Relaxed surfaces of LaGaTe2 (R-3m)

Miller indices refer to the conventional cell with roughly a = 4.5 Å, c = 23.2 Å. A slab's termination, or an adsorbate's site, needn't be the most stable one. Unless it was free, the lattice is the bulk crystal's, which may come from another functional.

A (0001) slab (4 Ga, 4 La and 8 Te atoms), relaxed in r2SCAN:
16
Lattice="4.59 0 0 0 7.9501 0 0 0 30.8793" pbc="T T F"
Ga 0 0.147 8.191
Te 2.295 6.721 9.712
Te 0 2.573 9.831
La 0 5.286 11.557
La 2.295 1.327 11.689
Te 2.295 4.05 13.453
Te 0 7.862 13.519
Ga 2.295 6.585 15.34
Ga 0 2.69 15.539
Te 2.295 1.414 17.361
Te 0 5.226 17.426
La 0 7.948 19.191
La 2.295 3.989 19.323
Te 2.295 6.702 21.048
Te 0 2.554 21.167
Ga 2.295 1.178 22.688

A (0001) slab (2 Ga, 2 La and 4 Te atoms), relaxed in r2SCAN with the first 4 atoms held:
8
Lattice="4.59 0 0 -2.295 3.975 0 0 0 28.9344" pbc="T T F"
Te 2.295 1.325 11.55
Ga 0 0 13.495
Te 0 2.65 15.44
La 2.295 1.325 17.305
Te 0 0 7.872
La 0 2.65 9.538
Te 0 0 19.343
Ga 0 2.65 20.846
